Relaxed structures: Fm-3m YB12(110) on Pnma YCrO3(100)

1 cell of YB12(110) on 1 of YCrO3(100), with [1-10] along [001]; the film is strained by +0.5% and −1.3% in the plane and +0.0% along its normal. The learned potential PET-MAD placed the film on the substrate, for up to three pairs of terminations. DFT then relaxed up to 6 Å on each side of the interface, with the rest of the substrate held and the rest of the film rigid, and the same atoms of each slab alone.

The interface (48 B, 14 Cr, 42 O and 18 Y atoms), relaxed in r2SCAN+rVV10:
122
Lattice="5.2268 0 0 0 7.5238 0 0 0 43.2" pbc="T T F"
O 3.489 0.15 6.998
O 3.488 3.614 6.995
O 0.537 1.883 7.604
Y 2.733 5.644 7.597
O 4.915 5.644 7.935
Cr 5.102 0.126 7.972
Cr 5.1 3.639 7.97
Y 2.654 1.884 8.115
O 1.548 4.156 8.95
O 1.55 7.13 8.95
O 4.226 3.375 9.649
O 4.228 0.383 9.652
Y 0.137 5.643 10.247
O 2.045 1.882 10.419
Cr 2.589 0.023 10.634
Cr 2.589 3.741 10.634
O 3.14 5.643 10.772
Y 5.125 1.881 11.059
O 1.024 4.178 11.763
O 1.025 7.107 11.764
O 3.621 0.408 12.33
O 3.621 3.354 12.33
Y 2.518 5.643 13.049
O 0.557 1.881 13.23
Cr 0 0 13.426
Cr 0 3.762 13.426
O 4.67 5.643 13.622
Y 2.709 1.881 13.804
O 1.606 4.17 14.522
O 1.606 7.116 14.522
O 4.219 0.408 15.094
O 4.219 3.354 15.094
Y 0.095 5.643 15.812
O 2.056 1.881 15.994
Cr 2.613 0 16.19
Cr 2.613 3.762 16.19
O 3.171 5.643 16.386
Y 5.132 1.881 16.567
O 1.008 4.17 17.286
O 1.008 7.116 17.286
O 3.621 0.408 17.857
O 3.621 3.354 17.857
Y 2.518 5.643 18.576
O 0.557 1.881 18.757
Cr 0 0 18.953
Cr 0 3.762 18.953
O 4.67 5.643 19.149
Y 2.709 1.881 19.331
O 1.606 4.17 20.049
O 1.606 7.116 20.049
O 4.208 0.414 20.603
O 4.216 3.365 20.611
Y 0.105 5.623 21.335
O 2.079 1.884 21.583
Cr 2.617 3.788 21.727
Cr 2.606 7.497 21.701
O 3.188 5.642 21.929
Y 5.131 1.892 22.068
O 1.004 7.084 22.766
O 1.043 4.206 22.856
O 3.593 0.308 23.373
O 3.644 3.417 23.378
Y 2.431 5.67 24.087
O 0.413 1.873 24.233
Cr 5.143 7.501 24.528
Y 2.58 1.865 24.568
Cr 5.133 3.689 24.671
O 4.533 5.556 25.035
O 1.657 7.454 25.385
O 1.759 4.063 25.705
B 4.078 5.645 26.465
B 4.153 2.768 26.599
B 1.25 0.235 26.736
B 2.466 3.081 26.766
B 2.426 5.126 26.829
B 5.033 1.408 27.294
B 4.994 6.82 27.345
B 1.606 1.745 27.508
B 3.602 4.084 27.569
B 1.514 6.369 27.688
B 2.431 0.327 28.223
B 4.127 0.364 28.348
Y 0.71 4.058 28.451
B 5.122 6.629 29.204
B 1.608 1.632 29.266
B 5.07 1.554 29.252
B 3.487 4.127 29.309
B 1.648 6.597 29.37
B 2.491 2.846 30.137
B 4.291 5.443 30.148
B 0.786 0.348 30.189
B 4.254 2.77 30.161
B 2.531 5.387 30.182
Y 3.353 0.355 31.031
B 1.609 4.107 31.002
B 5.113 4.108 30.976
B 0.756 0.348 31.925
B 4.25 2.838 31.944
B 2.487 2.853 31.939
B 2.488 5.368 31.937
B 4.252 5.382 31.946
B 5.089 1.637 32.807
B 1.624 1.659 32.774
B 3.393 4.111 32.845
B 1.625 6.563 32.774
B 5.093 6.581 32.81
B 2.462 0.349 33.622
B 4.168 0.349 33.606
Y 0.765 4.108 33.582
B 5.039 1.498 34.627
B 1.607 1.639 34.558
B 3.446 4.109 34.602
B 1.607 6.583 34.558
B 5.04 6.724 34.629
B 0.856 0.35 35.397
B 4.175 2.725 35.491
B 2.477 2.8 35.474
B 2.477 5.42 35.468
B 4.172 5.496 35.489
B 1.568 4.109 36.025
B 5.01 4.112 35.952
Y 3.292 0.347 36.158

The strained slab of Fm-3m YB12(110) alone (48 B and 4 Y atoms), relaxed in r2SCAN+rVV10:
52
Lattice="5.2268 0 0 0 7.5238 0 0 0 23.04" pbc="T T F"
B 4.18 3.187 6.765
B 4.18 4.949 6.765
B 2.65 2.632 6.918
B 2.651 5.505 6.917
B 0.316 0.306 7.059
B 1.578 1.489 7.436
B 1.578 6.647 7.434
B 4.999 1.81 7.498
B 5 6.325 7.499
B 3.034 4.068 7.765
B 4.203 0.306 8.177
B 2.514 0.306 8.316
Y 0.675 4.068 8.462
B 5.059 1.618 9.312
B 5.057 6.518 9.313
B 1.616 1.446 9.356
B 1.615 6.689 9.355
B 3.098 4.068 9.466
B 0.577 0.306 10.231
B 4.183 2.803 10.218
B 4.182 5.333 10.22
B 2.429 2.676 10.254
B 2.428 5.459 10.252
B 1.595 4.067 10.985
Y 3.313 0.305 11.102
B 5.079 4.068 11.054
B 0.691 0.306 12.003
B 2.421 2.811 12.017
B 4.184 2.796 12.022
B 2.422 5.325 12.015
B 4.187 5.339 12.024
B 1.558 1.616 12.852
B 5.023 1.595 12.885
B 3.327 4.068 12.923
B 1.56 6.52 12.852
B 5.027 6.538 12.888
B 2.397 0.306 13.7
B 4.102 0.306 13.684
Y 0.7 4.065 13.66
B 1.541 1.597 14.636
B 1.541 6.541 14.636
B 4.973 1.455 14.705
B 3.38 4.067 14.68
B 4.974 6.681 14.707
B 0.79 0.308 15.475
B 2.411 5.377 15.546
B 4.109 2.682 15.569
B 2.412 2.757 15.553
B 4.107 5.454 15.568
B 4.944 4.069 16.03
B 1.502 4.067 16.103
Y 3.226 0.305 16.236

The interface (48 B, 14 Cr, 42 O and 18 Y atoms), relaxed in r2SCAN+rVV10:
122
Lattice="5.2268 0 0 0 7.5238 0 0 0 43.2" pbc="T T F"
O 3.489 0.15 6.692
O 3.488 3.614 6.689
O 0.537 1.883 7.297
Y 2.733 5.644 7.291
O 4.915 5.644 7.628
Cr 5.102 0.126 7.665
Cr 5.1 3.639 7.663
Y 2.654 1.884 7.808
O 1.548 4.156 8.643
O 1.55 7.13 8.643
O 4.228 0.383 9.346
O 4.226 3.375 9.343
Y 0.137 5.643 9.94
O 2.045 1.882 10.112
Cr 2.589 0.023 10.328
Cr 2.589 3.741 10.328
O 3.14 5.643 10.466
Y 5.125 1.881 10.752
O 1.024 4.178 11.457
O 1.025 7.107 11.457
O 3.621 0.408 12.024
O 3.621 3.354 12.024
Y 2.518 5.643 12.742
O 0.557 1.881 12.924
Cr 0 0 13.12
Cr 0 3.762 13.12
O 4.67 5.643 13.316
Y 2.709 1.881 13.497
O 1.606 4.17 14.216
O 1.606 7.116 14.216
O 4.219 0.408 14.787
O 4.219 3.354 14.787
Y 0.095 5.643 15.506
O 2.056 1.881 15.687
Cr 2.613 0 15.883
Cr 2.613 3.762 15.883
O 3.171 5.643 16.079
Y 5.132 1.881 16.261
O 1.008 4.17 16.979
O 1.008 7.116 16.979
O 3.621 0.408 17.551
O 3.621 3.354 17.551
Y 2.518 5.643 18.269
O 0.557 1.881 18.451
Cr 0 0 18.647
Cr 0 3.762 18.647
O 4.67 5.643 18.843
Y 2.709 1.881 19.024
O 1.606 4.17 19.743
O 1.606 7.116 19.743
O 4.216 0.419 20.301
O 4.209 3.357 20.322
Y 0.108 5.633 21.013
O 2.055 1.884 21.24
Cr 2.603 3.76 21.437
Cr 2.61 7.516 21.392
O 3.186 5.634 21.619
Y 5.116 1.889 21.797
O 1.015 7.112 22.422
O 0.987 4.192 22.53
O 3.598 0.364 23.076
O 3.601 3.344 23.129
Y 2.56 5.666 23.784
O 0.459 1.885 24.009
Cr 5.223 7.489 24.131
Cr 5.178 3.771 24.248
Y 2.592 1.747 24.528
O 4.657 5.647 24.649
O 1.738 3.975 25.142
O 1.664 7.215 25.152
B 2.238 3.675 26.401
B 3.777 2.974 26.66
Y 0.361 6.38 26.775
B 4.594 1.778 27.602
B 4.7 3.927 27.779
B 1.276 4.07 27.791
B 0.944 1.379 27.97
B 3.199 6.571 27.966
B 2.043 0.283 28.575
B 3.811 0.495 28.588
B 2.075 5.326 28.635
B 0.493 2.837 28.734
B 3.858 5.175 28.658
B 1.132 6.58 29.445
B 4.632 6.604 29.372
Y 2.939 2.829 29.494
B 2.035 0.295 30.425
B 3.829 0.364 30.407
B 0.391 2.847 30.435
B 3.818 5.325 30.432
B 2.024 5.397 30.455
B 1.227 1.534 31.302
B 4.671 1.574 31.273
B 1.226 4.148 31.301
B 4.67 4.118 31.286
B 2.985 6.612 31.331
B 2.108 2.842 32.194
B 3.81 2.842 32.194
Y 0.347 6.605 32.197
B 4.686 1.515 33.049
B 4.684 4.17 33.05
B 1.228 1.587 33.081
B 1.227 4.099 33.08
B 2.901 6.606 33.095
B 0.225 2.843 33.862
B 3.872 0.319 33.957
B 2.109 0.416 33.96
B 2.11 5.267 33.956
B 3.869 5.367 33.96
Y 2.959 2.84 34.761
B 4.822 6.604 34.825
B 1.309 6.603 34.982
B 0.107 2.845 35.594
B 2.074 0.561 35.78
B 2.08 5.121 35.771
B 3.907 0.115 35.888
B 3.909 5.574 35.892
B 4.995 1.302 36.325
B 5 4.39 36.325
B 2.534 6.603 36.34
B 1.274 1.97 36.509
B 1.277 3.718 36.508

The strained slab of Fm-3m YB12(110) alone (48 B and 4 Y atoms), relaxed in r2SCAN+rVV10:
52
Lattice="5.2268 0 0 0 7.5238 0 0 0 23.04" pbc="T T F"
B 3.721 2.901 6.642
B 2.261 3.529 6.624
Y 0.228 6.676 6.728
B 4.552 1.649 7.358
B 1.071 4.257 7.439
B 4.545 4.233 7.486
B 2.791 6.709 7.462
B 0.912 1.558 7.76
B 3.727 0.409 8.313
B 3.72 5.496 8.339
B 1.966 0.433 8.363
B 0.243 2.984 8.421
B 1.931 5.48 8.353
Y 2.843 2.953 9.248
B 1.063 6.723 9.288
B 4.606 6.726 9.293
B 3.719 0.479 10.144
B 0.224 2.976 10.135
B 1.953 0.461 10.198
B 1.958 5.451 10.161
B 3.725 5.46 10.161
B 1.113 1.694 11.028
B 4.556 1.696 10.992
B 1.119 4.235 11.016
B 4.559 4.249 11.009
B 2.838 6.726 11.078
B 2.009 2.968 11.921
B 3.71 2.968 11.921
Y 0.248 6.731 11.924
B 4.586 1.641 12.776
B 1.129 1.713 12.808
B 1.127 4.225 12.807
B 4.584 4.296 12.776
B 2.802 6.732 12.822
B 0.125 2.969 13.588
B 3.773 0.445 13.684
B 2.01 0.542 13.686
B 2.01 5.393 13.683
B 3.769 5.493 13.687
Y 2.859 2.966 14.488
B 4.722 6.73 14.552
B 1.209 6.728 14.709
B 0.008 2.971 15.321
B 1.974 0.687 15.507
B 1.98 5.247 15.498
B 3.808 0.241 15.615
B 3.809 5.7 15.618
B 4.896 1.428 16.052
B 4.9 4.516 16.052
B 2.435 6.729 16.066
B 1.175 2.096 16.235
B 1.178 3.844 16.235
